Relaxed structures from a DFT study of the reaction H* + H* → H2(g) (recombinative desorption) at two top atoms that surface each other across a trough (Ga-H and As-H) on otherwise clean GaAs(110)

They can include metastable forms and reference structures, such as a clean host or a free molecule. Learned potentials proposed many of the starting structures, and made any amorphous part.

A slab (As30Ga30H14), relaxed in r2SCAN+rVV10 with the first 24 atoms held:
74
Lattice="11.9806 0 0 0 11.2954 0 0 0 25" pbc="T T F"
H 0 0.529 6.033
H 3.994 0.529 6.033
H 7.987 0.529 6.033
H 1.997 3.73 6
H 5.99 3.73 6
H 9.984 3.73 6
H 0 6.176 6.033
H 3.994 6.176 6.033
H 7.987 6.176 6.033
H 1.997 9.378 6
H 5.99 9.378 6
H 9.984 9.378 6
As 0 1.412 7.282
As 3.994 1.412 7.282
As 7.987 1.412 7.282
Ga 1.997 2.824 7.282
Ga 5.99 2.824 7.282
Ga 9.984 2.824 7.282
As 0 7.06 7.282
As 3.994 7.06 7.282
As 7.987 7.06 7.282
Ga 1.997 8.472 7.282
Ga 5.99 8.472 7.282
Ga 9.984 8.472 7.282
Ga 0.001 5.566 9.238
Ga 4 5.557 9.22
Ga 7.98 5.567 9.239
Ga 3.992 11.228 9.25
Ga 7.994 11.228 9.246
Ga 11.975 11.226 9.245
As 5.991 4.146 9.302
As 1.997 4.154 9.301
As 9.982 4.163 9.294
As 1.994 9.815 9.287
As 5.993 9.818 9.286
As 9.985 9.806 9.293
As 3.996 6.973 11.224
Ga 1.985 8.374 11.239
Ga 6.004 8.384 11.242
As 3.998 1.313 11.278
As 7.995 1.324 11.263
As 11.97 1.325 11.266
Ga 1.997 2.731 11.278
Ga 5.997 2.738 11.293
Ga 9.979 2.757 11.276
As 7.989 6.955 11.269
As 11.974 6.954 11.269
Ga 9.98 8.384 11.263
Ga 4.04 5.479 13.17
As 9.965 9.827 13.246
As 2.002 9.856 13.202
As 6.006 9.869 13.209
As 1.995 4.145 13.297
As 6.005 4.075 13.315
As 9.971 4.161 13.3
Ga 7.942 5.556 13.315
Ga 11.978 5.567 13.321
Ga 11.962 11.251 13.325
Ga 4.007 0.007 13.391
Ga 7.993 0.021 13.364
Ga 9.975 8.01 14.818
Ga 1.784 8.106 14.797
Ga 6.216 8.117 14.807
Ga 2.025 2.283 14.873
Ga 9.946 2.301 14.874
As 4.002 7.085 15.098
Ga 5.982 2.658 15.357
As 4.023 1.142 15.523
As 11.973 1.129 15.485
As 7.948 1.152 15.507
As 8.024 6.762 15.52
As 11.941 6.773 15.519
H 4.012 6.144 16.275
H 5.964 3.67 16.549
